Relaxed structures: amorphous SiO2/HfO2 with an oxide layer of 75% Ra and 25% Zr

Each slab has the added oxide between SiO2 below and HfO2 above. Learned potentials melted, quenched and relaxed it. DFT then relaxed only its middle, for up to 12 steps.

A slab (Hf24O106Ra6Si24Zr2), relaxed in r2SCAN:
162
Lattice="10.5 0 0 0 10.5 0 0 0 30" pbc="T T F"
O 7.506 3.908 5.197
O 5.923 6.235 5.387
O 10.264 2.8 5.475
Si 8.931 3.667 5.984
O 4.933 3.802 6.031
Si 6.281 4.722 5.959
O 3.517 6.931 6.016
O 5.306 8.948 6.029
O 1.143 0.468 6.105
O 2.437 2.69 6.111
O 4.754 1.205 6.323
O 9.44 5.187 6.293
Si 5.055 7.336 6.253
Si 0.943 2.064 6.39
O 1.452 8.335 6.511
Si 3.985 2.627 6.66
O 1.377 5.684 6.836
Si 2.263 7.018 7.019
Si 4.836 10.209 6.988
Si 1.723 9.815 7.09
O 8.547 2.899 7.366
O 6.855 5.044 7.448
O 3.308 9.922 7.415
Si 10.419 5.594 7.515
O 5.298 7.05 7.84
O 0.447 2.175 7.96
O 3.798 2.827 8.264
O 10.167 6.987 8.291
O 5.816 10.239 8.293
Si 6.586 6.3 8.432
Si 9.658 3 8.545
O 7.691 7.498 8.497
O 1.031 9.946 8.512
O 2.628 7.058 8.6
Si 9.121 8.2 8.57
O 10.247 4.505 8.697
Si 6.016 0.363 9.792
O 5.625 1.917 9.816
O 9.086 2.334 9.848
Si 4.288 2.838 9.796
O 6.644 5.86 10.005
Si 2.337 7.319 10.149
Si 1.004 9.814 10.116
O 4.794 4.274 10.227
O 7.564 0.22 10.283
O 0.983 8.209 10.432
O 3.606 8.166 10.642
O 10.168 0.008 10.699
Si 8.895 1.014 10.748
O 3.095 2.431 10.787
O 5.08 10.21 10.922
O 2.323 10.376 10.854
O 2.273 5.956 10.983
Si 5.806 5.09 11.198
Si 3.666 9.572 11.431
O 0.772 2.82 11.986
O 4.8 6.105 11.961
O 8.833 1.641 12.233
Si 2.406 2.767 12.247
Si 3.25 5.758 12.281
O 6.556 4.281 12.378
O 3.019 4.213 12.724
Si 9.925 2.701 12.886
O 9.203 4.184 13.018
O 3.652 9.519 13
O 2.759 1.684 13.342
O 2.849 6.738 13.484
Ra 5.112 0.857 14.16
Ra 1.207 10.066 14.196
O 10.217 2.059 14.321
O 0.79 5.09 14.298
Si 9.73 5.145 14.282
O 9.075 6.649 14.333
Zr 6.927 4.157 14.46
O 5.154 3.664 15.068
Hf 2.346 5.942 15.202
O 6.815 5.921 15.387
O 7.467 2.428 15.529
O 9.016 4.36 15.501
O 7.34 8.491 15.521
Si 8 7.011 15.561
O 3.183 10.408 15.898
O 1.529 7.45 16.104
Hf 9.58 2.417 16.239
O 4.097 6.056 16.166
O 9.906 9.281 16.164
O 2.31 4.132 16.398
O 6.266 0.123 16.654
O 0.801 1.338 16.656
Hf 4.458 4.26 16.908
Ra 4.639 8.464 16.933
O 8.745 7.014 17.038
Hf 8.089 9.639 17.097
O 4.344 2.177 17.314
Hf 2.655 1.045 17.394
Zr 6.547 1.943 17.415
O 8.538 1.144 17.469
Hf 0.136 7.802 17.458
O 6.208 3.974 17.834
O 10.088 3.476 17.852
Hf 1.46 4.138 18.158
O 0.542 5.955 18.596
O 9.579 9.346 18.587
O 6.944 8.955 18.748
O 3.396 4.796 18.762
O 3.425 10.329 18.796
O 1.904 2.366 18.95
O 1.371 8.649 18.872
O 6.656 1.355 19.445
Ra 6.969 6.029 19.61
O 4.167 7.467 19.692
Ra 9.806 2.096 20.23
Hf 3.084 9.071 20.266
Hf 6.818 10.128 20.3
Ra 4.13 2.284 20.439
O 9.27 7.402 20.396
Hf 10.435 8.979 20.413
Hf 3.32 5.864 20.505
Hf 10.469 5.87 20.599
O 8.942 4.647 20.928
O 1.627 7.408 20.888
O 1.627 4.652 20.953
O 4.968 9.883 21.035
O 8.716 10.08 21.035
O 4.927 4.856 21.061
O 1.523 10.122 21.09
O 3.362 0.88 22.705
O 6.863 0.884 22.705
O 10.364 0.879 22.706
O 3.361 6.127 22.689
O 6.859 6.131 22.688
O 10.365 6.128 22.692
O 3.362 3.598 22.889
O 6.864 3.602 22.892
O 10.366 3.598 22.887
O 3.362 8.853 22.896
O 6.864 8.856 22.899
O 10.362 8.852 22.896
Hf 1.615 4.715 23.171
Hf 5.112 4.714 23.17
Hf 8.616 4.714 23.168
Hf 1.613 9.966 23.187
Hf 5.113 9.966 23.187
Hf 8.614 9.968 23.189
Hf 3.363 2.13 24.287
Hf 6.864 2.132 24.286
Hf 10.365 2.132 24.286
Hf 3.361 7.373 24.278
Hf 6.862 7.374 24.278
Hf 10.362 7.376 24.279
O 1.616 6.078 24.647
O 5.111 6.077 24.646
O 8.611 6.079 24.642
O 1.616 0.833 24.663
O 5.114 0.832 24.662
O 8.614 0.835 24.664
O 1.613 3.276 24.705
O 5.112 3.275 24.703
O 8.616 3.277 24.701
O 1.611 8.52 24.709
O 5.111 8.518 24.707
O 8.613 8.52 24.711

A slab (Hf24O106Ra6Si24Zr2), relaxed in r2SCAN:
162
Lattice="10.5 0 0 0 10.5 0 0 0 30" pbc="T T F"
O 0.204 5.249 5.346
O 2.096 7.242 5.48
O 9.776 2.42 5.601
O 7.091 1.838 5.747
O 10 7.893 5.702
O 7.37 8.236 5.685
O 4.869 7.239 5.816
O 8.949 10.359 5.81
Si 0.604 6.722 5.967
Si 8.625 1.405 6.233
Si 10.411 3.842 6.183
Si 3.409 7.758 6.324
Si 8.78 8.806 6.283
O 3.461 9.398 6.349
O 4.255 3.054 6.351
Si 6.324 7.329 6.537
Si 5.748 2.313 6.634
O 7.015 5.874 6.726
O 1.421 3.504 6.766
O 9.135 4.276 7.096
O 5.224 0.851 7.155
O 2.651 1.291 7.342
Si 2.862 2.906 7.273
Si 3.783 0.12 7.38
O 6.499 3.457 7.506
Si 7.624 4.631 7.55
O 0.657 6.54 7.584
O 3.221 7.095 7.802
O 8.755 1.414 7.876
O 8.639 8.682 7.932
O 6.136 8.044 8.001
Si 1.826 6.92 8.626
O 3.176 3.6 8.731
O 3.758 9.966 8.841
Si 7.291 8.768 8.891
O 7.843 4.937 9.114
O 1.488 8.433 9.135
O 7.026 10.352 9.139
Si 8.183 0.962 9.334
O 1.781 5.734 9.669
O 7.653 2.352 9.933
Si 2.727 9.217 9.854
Si 2.789 4.54 10.045
Si 8.143 3.84 10.298
O 7.975 8.239 10.287
O 9.093 0.202 10.469
O 3.425 7.976 10.605
O 9.734 3.728 10.728
O 4.042 5.339 10.762
O 2.146 10.377 10.77
O 1.892 3.776 11.186
Si 8.601 9.389 11.337
O 7.23 4.325 11.534
Si 4.166 6.848 11.5
O 5.656 7.509 11.632
Si 0.403 3.272 11.786
O 0.72 1.686 11.973
O 5.769 2.059 12.112
Si 1.952 0.622 12.175
O 9.747 8.848 12.319
O 7.3 9.573 12.3
O 3.309 1.471 12.543
Si 6.54 3.381 12.743
O 4.857 9.902 12.699
Si 5.988 8.708 12.767
O 3.461 6.731 12.943
Si 4.843 1.015 12.98
Ra 8.489 6.501 13.118
O 0.091 3.882 13.256
O 1.717 10.078 13.35
O 5.596 4.391 13.534
O 7.838 2.932 13.569
Ra 3.026 3.957 13.8
O 6.179 7.854 14.09
Zr 10.488 9.545 14.284
O 5.146 1.357 14.504
O 0.928 7.66 14.55
O 9.759 0.848 14.715
Hf 2.851 7.562 14.74
Zr 9.308 2.888 14.912
O 8.829 8.546 15.095
O 2.949 5.863 15.622
Ra 5.813 5.705 15.869
O 8.511 4.356 16.178
O 0.908 9.998 16.228
O 0.368 2.68 16.265
O 3.355 8.631 16.328
Hf 5.727 1.126 16.424
O 8.221 1.806 16.434
Si 7.912 8.81 16.426
O 6.603 9.755 16.351
O 5.947 3.104 16.791
O 3.83 0.927 16.896
Ra 0.105 6.604 16.888
Hf 10.107 0.924 16.978
O 7.768 7.257 17.019
O 8.893 9.66 17.475
Hf 2.519 9.988 17.544
Ra 2.653 3.255 17.755
Hf 7.77 3.293 17.787
O 1.135 0.961 18.424
O 6.327 5.048 18.531
O 6.382 1.243 18.568
O 1.186 5.111 18.635
O 1.61 8.528 18.709
O 9.105 1.666 18.837
O 8.826 4.649 19.086
Hf 7.638 6.638 19.071
O 6.865 8.474 19.075
Hf 7.718 10.252 19.213
O 3.846 0.043 19.408
O 9.521 7.049 19.611
O 4.19 3.16 19.942
Ra 4.199 8.097 20.102
Hf 0.15 1.215 20.228
Hf 5.107 1.297 20.212
Hf 0.079 5.01 20.151
Hf 0.383 8.426 20.289
O 9.408 9.969 20.252
Hf 5.59 4.498 20.353
O 0.819 3.104 20.64
O 6.692 3.023 20.78
O 6.506 6.375 20.763
O 6.494 10.395 20.823
O 1.287 6.653 20.865
O 1.358 10.174 20.865
O 0.036 1.357 22.445
O 5.285 1.356 22.446
O 0.036 4.856 22.442
O 5.285 4.856 22.447
O 0.035 8.362 22.444
O 5.285 8.355 22.443
O 2.564 1.36 22.639
O 7.814 1.354 22.644
O 2.564 4.859 22.641
O 7.812 4.853 22.641
O 2.563 8.361 22.636
O 7.813 8.357 22.642
Hf 1.45 3.11 22.927
Hf 6.698 3.103 22.93
Hf 1.449 6.611 22.924
Hf 6.699 6.605 22.929
Hf 1.446 10.111 22.925
Hf 6.699 10.106 22.93
Hf 4.033 1.357 24.03
Hf 9.287 1.355 24.032
Hf 4.035 4.858 24.032
Hf 9.286 4.855 24.028
Hf 4.033 8.359 24.027
Hf 9.286 8.358 24.03
O 0.081 3.109 24.4
O 5.33 3.106 24.404
O 0.082 6.61 24.397
O 5.332 6.61 24.403
O 0.077 10.111 24.4
O 5.324 10.106 24.398
O 2.888 3.11 24.456
O 8.139 3.106 24.457
O 2.889 6.611 24.451
O 8.141 6.605 24.453
O 2.882 10.11 24.455
O 8.134 10.107 24.463

A slab (Hf24O106Ra6Si24Zr2), relaxed in r2SCAN:
162
Lattice="10.5 0 0 0 10.5 0 0 0 30" pbc="T T F"
O 7.592 0.254 5.336
O 5.003 0.852 5.327
O 8.409 8.034 5.341
O 2.281 0.068 5.613
O 10.147 10.115 5.562
O 7.334 5.437 5.713
O 4.732 4.597 5.776
O 6.743 2.852 5.882
Si 8.635 9.6 5.864
Si 6.46 1.243 5.996
O 2.041 4.934 6.05
Si 3.574 0.929 6.125
O 3.147 2.494 6.08
O 9.927 5.965 6.146
Si 8.407 6.592 6.172
Si 6.264 4.363 6.331
Si 3.355 4.049 6.465
Si 0.918 10.482 6.511
Si 0.693 5.272 6.917
O 0.814 1.424 7.233
O 8.428 9.501 7.473
O 3.861 0.274 7.6
O 6.341 0.931 7.589
O 0.218 3.897 7.582
O 7.872 6.981 7.664
O 0.94 9.397 7.715
O 5.873 8.886 7.78
O 6.105 4.55 7.963
O 3.555 4.084 8.09
O 1.153 6.205 8.145
Si 7.405 8.448 8.168
Si 5.293 10.36 8.241
Si 0.314 2.493 8.323
O 9.287 2.164 8.716
Si 4.897 4.13 9.004
Si 0.306 9.301 9.197
O 5.322 2.644 9.533
O 10.191 7.847 9.46
O 1.363 2.549 9.553
Si 0.461 6.391 9.617
O 9.674 10.334 9.714
O 7.52 8.456 9.768
O 5.085 10.239 9.89
Si 9.18 1.305 10.107
O 1.626 9.521 10.133
O 10.066 5.285 10.24
O 4.87 5.178 10.255
O 7.624 1.434 10.616
O 1.78 6.821 10.553
Si 6.358 2.441 10.762
O 6.951 3.917 11.121
Si 2.023 8.319 11.113
Si 1.286 2.469 11.182
O 10.21 1.82 11.296
Si 7.478 8.004 11.307
O 3.647 8.341 11.329
Si 4.832 9.467 11.322
O 7.039 6.438 11.449
Si 5.983 5.215 11.466
O 2.617 1.577 11.586
O 6.205 8.841 11.905
O 5.385 2.12 12.008
O 1.331 3.713 12.148
O 8.837 8.285 12.122
O 1.095 8.438 12.449
Si 3.934 1.508 12.516
Ra 9.273 4.294 12.539
O 4.313 10.427 12.527
O 5.282 5.043 12.898
Si 10.127 7.989 13.13
Ra 2.482 5.834 13.213
O 10.222 6.46 13.542
O 3.866 2.141 13.987
Zr 5.583 3.505 14.38
O 9.922 8.938 14.428
O 7.486 3.294 14.499
O 1.867 8.436 15.507
Ra 4.11 9.897 15.475
O 2.463 5.651 15.715
Si 0.34 8.923 15.819
O 5.073 4.109 16.042
Ra 8.474 5.856 16.288
O 0.234 10.467 16.343
Ra 2.354 3.138 16.368
Ra 8.242 1.59 16.587
O 5.79 0.686 16.819
O 10.23 4.14 16.869
O 4.421 7.739 16.946
O 10.287 7.808 16.864
Zr 2.518 6.997 17.037
O 2.918 0.634 17.523
Hf 1.071 0.33 18.219
O 1.813 8.863 18.44
O 1.305 6.099 18.534
Hf 5.013 0.991 18.596
O 1.074 2.366 18.611
O 6.458 5.886 18.573
O 6.306 2.673 18.692
O 8.931 2.719 18.744
O 3.79 2.787 18.722
O 3.815 5.935 18.68
O 9.241 6.045 18.778
Hf 10.358 4.119 18.877
Hf 5.178 7.584 18.867
O 9.695 9.618 18.87
O 4.528 9.496 19.009
Hf 5.233 4.298 19.147
Hf 0.048 7.734 19.1
O 6.825 0.518 19.703
O 6.921 8.015 19.827
O 1.574 0.465 20.198
Hf 2.492 2.414 20.252
Hf 7.756 2.461 20.265
O 1.422 4.205 20.332
Hf 2.517 5.928 20.314
Hf 7.854 6.02 20.251
Hf 2.888 9.401 20.273
Hf 8.199 9.661 20.274
O 6.66 4.321 20.581
O 1.482 7.715 20.593
O 3.992 0.878 20.682
O 9.188 4.333 20.713
O 4.073 7.596 20.66
O 9.248 7.744 20.747
O 9.092 0.892 20.847
O 3.958 4.324 20.764
O 2.814 2.53 22.383
O 8.063 2.534 22.394
O 2.811 6.034 22.387
O 8.058 6.036 22.4
O 2.809 9.525 22.383
O 8.057 9.529 22.396
O 0.09 2.531 22.588
O 5.343 2.53 22.584
O 0.087 6.031 22.588
O 5.341 6.03 22.581
O 0.086 9.527 22.592
O 5.338 9.527 22.589
Hf 4.229 0.778 22.866
Hf 9.477 0.779 22.878
Hf 4.227 4.279 22.866
Hf 9.475 4.28 22.881
Hf 4.224 7.778 22.869
Hf 9.471 7.779 22.882
Hf 1.567 2.527 23.971
Hf 6.812 2.528 23.978
Hf 1.562 6.028 23.974
Hf 6.807 6.029 23.981
Hf 1.566 9.525 23.973
Hf 6.811 9.527 23.981
O 2.86 0.776 24.337
O 8.107 0.781 24.349
O 2.861 4.275 24.34
O 2.86 7.781 24.347
O 0.42 0.779 24.4
O 5.665 0.78 24.4
O 0.419 4.282 24.402
O 5.664 4.281 24.397
O 8.107 4.276 24.355
O 0.418 7.776 24.404
O 5.664 7.775 24.4
O 8.107 7.783 24.36

A slab (Hf24O106Ra6Si24Zr2), relaxed in r2SCAN:
162
Lattice="10.5 0 0 0 10.5 0 0 0 30" pbc="T T F"
O 1.678 7.81 5.271
O 2.26 10.498 5.504
O 1.025 2.388 5.714
O 9.948 6.637 5.736
O 1.518 5.007 5.769
O 4.038 8.484 5.923
O 7.526 5.428 6.042
Si 2.509 8.99 6.029
Si 1.042 6.544 6.053
Si 2.102 1.363 6.379
O 3.497 2.172 6.369
O 5.747 3.474 6.444
O 5.216 6.1 6.404
O 5.687 0.768 6.529
Si 0.705 3.779 6.489
O 9.637 4.157 6.462
Si 9.001 5.64 6.591
Si 6.244 4.941 6.89
Si 4.938 7.596 6.932
Si 4.978 2.168 6.984
O 6.199 8.6 7.204
O 2.074 9.091 7.582
O 1.365 6.654 7.652
Si 6.011 10.142 7.67
O 1.629 1.094 7.928
O 0.963 3.523 8.091
O 8.922 6.267 8.083
O 7.383 0.137 8.338
O 4.189 7.248 8.3
O 9.574 1.588 8.387
O 6.573 4.87 8.497
O 4.911 2.234 8.627
Si 1.471 7.997 8.577
Si 0.591 2.062 8.731
O 4.709 10.22 8.696
O 10.448 8.305 9.004
Si 8.236 1.189 9.206
Si 9.289 7.148 9.385
O 7.481 2.577 9.629
Si 4.559 1.021 9.698
Si 3.871 7.209 9.833
Si 6.741 4.015 9.884
O 7.877 7.833 9.919
O 2.407 7.923 9.926
O 3.029 0.973 10.175
O 3.59 5.681 10.218
O 0.783 2.158 10.325
O 8.915 0.37 10.453
O 9.869 6.077 10.508
O 5.372 3.881 10.729
O 5.13 7.857 10.68
O 7.61 4.984 10.844
O 5.404 1.142 11.041
Si 6.716 8.169 11.035
Si 2.162 1.913 11.129
Si 4.02 4.546 11.294
O 2.89 3.356 11.368
O 6.946 9.732 11.498
Si 8.995 5.221 11.628
Si 8.482 10.264 11.877
O 9.337 3.712 12.218
O 6.995 7.347 12.381
O 1.82 1.211 12.537
O 9.137 8.932 12.555
O 4.016 5.305 12.698
O 8.552 1.071 12.872
O 9.137 6.187 12.94
O 3.198 9.38 12.93
Zr 5.899 1.102 13.035
Si 8.539 2.728 13.345
Zr 3.632 7.368 13.304
Si 8.357 7.601 13.268
O 6.918 2.875 13.364
Si 2.725 0.272 13.588
O 4.068 1.255 13.841
Ra 1.533 4.239 13.845
O 6.357 10.152 14.159
O 2.231 6.803 14.368
O 5.06 7.391 14.536
O 9.281 2.984 14.734
O 8.065 7.867 14.786
O 2.041 0.251 15.025
Hf 5.927 8.828 15.692
O 2.914 3.054 15.821
Ra 9.934 0.154 16.044
Ra 5.612 4.576 15.96
Hf 3.84 1.214 16.199
O 0.876 4.821 16.221
O 8.156 5.508 16.219
O 4.378 9.749 16.394
O 5.571 1.933 16.486
Hf 9.61 4.232 16.664
O 7.5 9.284 16.837
Hf 8.451 7.42 16.91
O 5.659 7.179 17.109
Ra 2.393 7.449 17.113
O 10.244 8.025 17.127
O 10.459 2.523 17.252
Hf 1.834 3.332 17.503
O 2.859 1.551 17.965
O 2.88 4.827 18.284
O 9.977 5.069 18.473
O 9.823 0.157 18.63
O 6.466 4.766 18.707
O 7.876 7.31 18.805
Ra 6.78 0.31 18.962
Hf 5.942 6.806 19.01
O 2.871 9.647 19.28
O 3.756 6.951 19.595
O 1.057 2.948 19.719
O 5.764 8.589 19.9
Hf 3.03 1.243 19.989
Hf 10.075 1.314 20.096
O 3.997 3.006 20.106
O 8.704 2.962 20.113
Ra 9.963 8.3 20.104
Hf 3.358 4.895 20.228
Hf 10.299 4.454 20.275
Hf 7.053 4.172 20.462
Hf 3.937 8.765 20.566
O 4.634 0.322 20.823
O 1.346 0.586 20.909
O 5.284 5.43 20.882
O 1.451 5.547 20.861
O 8.477 5.47 20.89
O 8.616 0.311 20.952
O 3.246 4.239 22.545
O 6.748 4.239 22.546
O 10.248 4.24 22.548
O 3.248 9.489 22.534
O 6.745 9.491 22.534
O 10.248 9.494 22.532
O 3.247 1.515 22.728
O 6.747 1.516 22.732
O 10.247 1.52 22.73
O 3.248 6.763 22.739
O 6.748 6.763 22.738
O 10.248 6.766 22.728
Hf 1.496 0.401 23.016
Hf 4.996 0.399 23.014
Hf 8.497 0.402 23.015
Hf 1.496 5.649 23.029
Hf 4.997 5.649 23.03
Hf 8.498 5.648 23.03
Hf 3.247 2.981 24.124
Hf 6.747 2.981 24.126
Hf 10.247 2.982 24.128
Hf 3.248 8.237 24.121
Hf 6.748 8.238 24.12
Hf 10.248 8.236 24.115
O 1.497 1.832 24.547
O 4.995 1.833 24.544
O 8.497 1.832 24.548
O 1.498 4.275 24.501
O 4.996 4.274 24.499
O 8.496 4.274 24.502
O 1.496 9.527 24.486
O 4.995 9.528 24.488
O 8.494 9.527 24.484
O 1.493 7.087 24.55
O 4.998 7.088 24.553
O 8.501 7.088 24.55

A slab (Hf24O106Ra6Si24Zr2), relaxed in r2SCAN:
162
Lattice="10.5 0 0 0 10.5 0 0 0 30" pbc="T T F"
O 0.426 2.668 5.207
O 3.056 2.138 5.33
O 5.72 2.302 5.272
O 8.345 2.953 5.36
O 6.562 4.777 5.838
Si 6.883 3.196 5.968
Si 4.426 1.811 6.121
Si 9.728 3.36 6.068
Si 1.737 2.535 6.163
O 10.031 4.957 6.193
O 4.343 6.039 6.162
O 3.531 8.483 6.241
O 1.696 6.511 6.341
O 4.562 0.267 6.497
Si 3.181 6.99 6.743
O 1.871 3.975 6.932
Si 5.746 5.693 6.887
Si 0.891 5.282 7.033
O 1.403 1.349 7.239
O 6.633 6.939 7.375
Si 4.098 9.515 7.364
O 4.299 2.592 7.544
O 6.863 2.815 7.562
O 9.836 2.84 7.622
O 9.449 0.381 8.097
Si 0.095 1.511 8.195
O 5.412 4.876 8.248
O 5.341 8.984 8.253
Si 5.512 3.273 8.363
O 3.284 7.019 8.377
O 7.892 8.933 8.425
O 2.936 9.624 8.515
O 0.522 5.616 8.572
Si 6.588 8.017 8.579
Si 8.742 10.022 9.279
Si 2.747 8.219 9.361
O 10.493 1.923 9.776
O 1.286 7.742 9.837
O 5.589 2.905 9.909
O 7.94 0.743 10.013
Si 0.781 6.194 10.049
O 6.54 7.406 10.061
O 9.71 9.522 10.527
Si 9.026 1.872 10.562
O 8.101 3.181 10.637
O 1.912 5.247 10.739
O 3.647 8.262 10.705
O 9.985 6.228 10.983
Si 6.565 3.502 11.068
O 6.328 5.089 11.227
O 1.547 10.331 11.413
Si 6.566 6.658 11.494
O 9.591 1.24 11.949
Si 10.412 10.272 11.855
O 3.973 1.212 12.097
O 3.758 3.937 12.138
Si 2.475 4.937 12.226
Si 3.838 7.746 12.204
O 7.914 6.852 12.341
O 6.072 2.722 12.408
O 5.393 7.366 12.408
Si 2.683 0.317 12.464
Si 9.298 5.952 12.45
O 9.032 4.369 12.67
O 2.987 6.475 12.723
Si 4.461 2.639 12.876
O 3.436 9.196 13.091
O 1.482 4.319 13.299
O 10.265 9.78 13.364
O 1.931 1.102 13.597
O 10.139 6.313 13.764
Ra 7.542 0.686 14.035
Hf 10.174 3.96 14.293
O 4.38 2.674 14.447
O 9.897 2.019 14.778
Si 3.971 9.284 14.786
O 5.472 9.743 14.865
Zr 0.78 0.516 15.117
O 8.549 4.528 15.483
O 3.72 7.857 15.511
O 2.911 10.236 15.524
Ra 3.356 5.159 15.664
O 0.778 4.345 16.004
Ra 9.688 7.131 16.126
O 0.602 9.273 16.09
O 8.215 9.669 16.345
O 7.027 1.835 16.614
O 1.347 1.571 16.757
Hf 7.59 3.745 16.938
O 5.72 4.478 17.029
Ra 4.287 1.707 17.093
Ra 6.049 8.175 17.093
Hf 2.248 8.774 17.079
O 1.7 6.895 17.358
Hf 0.583 3.212 17.576
Hf 8.256 0.519 17.698
O 9.118 2.627 17.962
O 3.931 9.547 18.087
O 7.672 5.247 18.456
O 3.856 5.762 18.537
O 2.265 3.645 18.651
O 0.002 4.974 18.652
O 1.467 9.387 18.797
O 6.846 10.225 18.903
O 9.698 0.127 18.997
Hf 5.604 5.117 19.069
Hf 1.854 5.901 19.208
O 5.138 3.23 19.468
O 8.459 7.899 19.537
Hf 9.133 5.96 19.731
O 5.918 7.181 19.949
Hf 3.12 9.908 19.944
O 0.336 7.108 20.023
O 3.198 1.373 20.063
O 2.913 7.586 20.138
Zr 10.396 9.129 20.198
Hf 6.99 8.956 20.449
Hf 3.378 3.31 20.451
Ra 8.76 2.188 20.792
O 1.984 4.774 20.996
O 4.96 9.368 21.046
O 4.827 5.125 21.119
O 8.62 4.823 21.163
O 1.5 9.922 21.197
O 8.599 9.916 21.2
Hf 4.328 7.187 21.262
O 3.377 3.31 22.78
O 6.884 3.308 22.783
O 10.374 3.31 22.783
O 3.375 8.563 22.773
O 6.88 8.557 22.775
O 10.374 8.562 22.772
O 3.378 0.589 22.969
O 6.877 0.585 22.964
O 10.374 0.589 22.967
O 3.374 5.835 22.976
O 6.877 5.835 22.976
O 10.372 5.836 22.975
Hf 1.622 4.721 23.266
Hf 5.125 4.723 23.267
Hf 8.624 4.718 23.27
Hf 1.624 9.974 23.253
Hf 5.126 9.972 23.257
Hf 8.625 9.968 23.253
Hf 3.377 2.057 24.362
Hf 6.878 2.05 24.362
Hf 10.374 2.053 24.363
Hf 3.373 7.311 24.359
Hf 6.875 7.308 24.362
Hf 10.373 7.31 24.359
O 1.627 3.348 24.737
O 5.124 3.349 24.737
O 8.626 3.345 24.745
O 1.621 8.602 24.725
O 5.121 8.603 24.731
O 8.625 8.6 24.731
O 1.625 0.907 24.782
O 5.13 0.907 24.785
O 8.623 0.902 24.783
O 1.622 6.161 24.79
O 5.125 6.163 24.789
O 8.622 6.159 24.792

A slab (Hf24O106Ra6Si24Zr2), relaxed in r2SCAN:
162
Lattice="10.5 0 0 0 10.5 0 0 0 30" pbc="T T F"
O 8.34 2.939 5.217
O 9.342 5.638 5.457
O 2.795 9.296 5.647
O 4.373 0.968 5.805
O 0.444 3.66 5.815
O 0.24 7.899 5.781
Si 9.357 4.074 5.903
O 2.63 5.498 5.922
O 7.881 7.636 6.178
O 5.598 9.187 6.227
O 5.832 3.13 6.346
Si 9.432 7.019 6.324
O 2.979 3.093 6.422
Si 4.148 9.952 6.353
Si 1.805 4.212 6.547
O 5.072 6.774 6.515
Si 1.552 8.604 6.52
Si 7.42 2.819 6.625
Si 4.413 2.364 6.654
Si 6.339 7.835 6.792
Si 3.541 6.37 6.97
O 8.438 3.956 7.301
O 2.469 7.542 7.385
O 0.802 9.751 7.384
O 7.462 1.465 7.559
O 9.897 6.681 7.864
O 3.784 10.035 7.945
O 1.189 4.68 8.004
O 4.423 2.023 8.242
O 3.766 5.393 8.245
O 6.7 7.83 8.369
Si 0.62 0.262 8.623
O 9.77 1.144 8.609
O 1.883 1.278 8.623
Si 3.447 0.871 8.807
Si 0.252 5.694 8.865
Si 8.202 1.289 9.013
Si 4.507 5.235 9.749
O 7.488 10.489 9.689
O 9.8 4.772 9.758
O 0.889 6.909 9.826
O 7.756 2.562 9.886
Si 6.843 7.399 9.925
O 0.632 9.662 9.871
O 5.358 3.842 10.031
O 5.587 6.41 10.041
O 3.559 0.407 10.292
O 8.334 6.836 10.297
Si 0.449 8.247 10.628
Si 6.715 3.39 10.831
O 3.369 5.36 10.879
Si 8.883 5.415 10.933
O 6.721 8.541 11.141
O 7.472 4.738 11.229
Si 6.97 10.18 11.212
O 5.555 0.213 11.807
Si 3.918 0.422 11.829
O 10.275 8.241 11.995
O 8.072 0.399 12.14
O 6.587 2.575 12.229
O 9.804 5.281 12.251
O 3.549 1.924 12.389
O 1.156 3.25 12.429
Si 3.376 5.814 12.467
O 9.156 2.772 12.689
O 3.298 9.779 12.703
O 2.195 6.841 12.821
O 4.719 6.617 12.89
Si 7.897 1.82 12.969
Si 10.272 3.89 13.074
Si 2.558 2.964 13.19
O 3.322 4.398 13.338
Zr 6.446 7.52 13.69
Zr 3.121 8.207 14.222
O 7.788 8.939 14.234
O 7.45 6.152 14.413
O 7.556 1.549 14.501
O 10.425 4.303 14.584
Ra 10.177 7.117 14.599
O 10.085 0.455 14.746
O 2.354 2.318 14.677
Ra 4.997 0.742 14.786
O 5.046 8.482 14.802
O 2.511 9.905 15.344
Hf 1.209 0.861 15.613
O 2.415 7.116 15.592
Hf 8.374 10.18 15.626
Ra 7.943 4.372 16.41
Ra 2.141 4.72 16.56
O 6.69 10.481 16.567
O 9.548 9.005 16.81
O 0.584 1.663 17.287
O 10.255 5.457 17.251
O 5.707 5.804 17.288
Ra 4.85 8.375 17.557
Ra 5.26 1.49 18.377
O 3.346 10.394 18.625
O 3.682 3.601 18.696
O 6.616 3.652 18.745
O 8.69 0.104 18.838
O 3.546 6.541 18.799
Hf 9.823 8.763 18.819
O 8.612 7.027 18.884
O 9.303 3.439 19.009
Hf 5.085 5.092 18.95
Hf 10.226 1.541 19.133
Hf 10.108 5.5 19.178
O 0.701 7.337 19.443
O 0.655 10.126 19.487
O 1.35 4.901 19.971
O 6.476 8.838 20.065
O 1.332 1.965 20.173
Hf 2.498 0.028 20.314
Hf 7.739 3.43 20.388
O 6.368 5.545 20.441
Hf 2.463 6.809 20.384
O 6.601 1.663 20.502
Hf 2.691 3.407 20.466
Hf 7.497 7.148 20.539
Hf 7.607 10.473 20.549
O 3.739 1.661 20.926
O 9.069 1.688 20.939
O 8.916 5.25 20.916
O 3.236 8.655 20.865
O 8.977 8.758 20.895
O 3.732 5.173 20.982
O 2.531 3.456 22.589
O 7.783 3.456 22.579
O 2.533 6.955 22.591
O 7.784 6.955 22.579
O 2.531 10.458 22.59
O 7.782 10.457 22.58
O 5.057 3.451 22.785
O 10.31 3.453 22.78
O 5.058 6.951 22.783
O 10.311 6.953 22.778
O 5.057 10.452 22.785
O 10.309 10.451 22.781
Hf 3.944 1.702 23.077
Hf 9.196 1.702 23.065
Hf 3.944 5.201 23.076
Hf 9.196 5.202 23.064
Hf 3.946 8.701 23.075
Hf 9.197 8.701 23.064
Hf 1.279 3.451 24.172
Hf 6.533 3.451 24.166
Hf 1.279 6.951 24.172
Hf 6.533 6.95 24.166
Hf 1.279 10.451 24.172
Hf 6.533 10.45 24.167
O 2.574 1.705 24.549
O 7.826 1.704 24.537
O 2.573 5.202 24.548
O 7.826 5.204 24.535
O 2.574 8.704 24.546
O 7.825 8.703 24.534
O 0.133 1.702 24.593
O 5.387 1.701 24.598
O 0.132 5.203 24.594
O 5.386 5.201 24.597
O 0.132 8.7 24.594
O 5.386 8.7 24.597
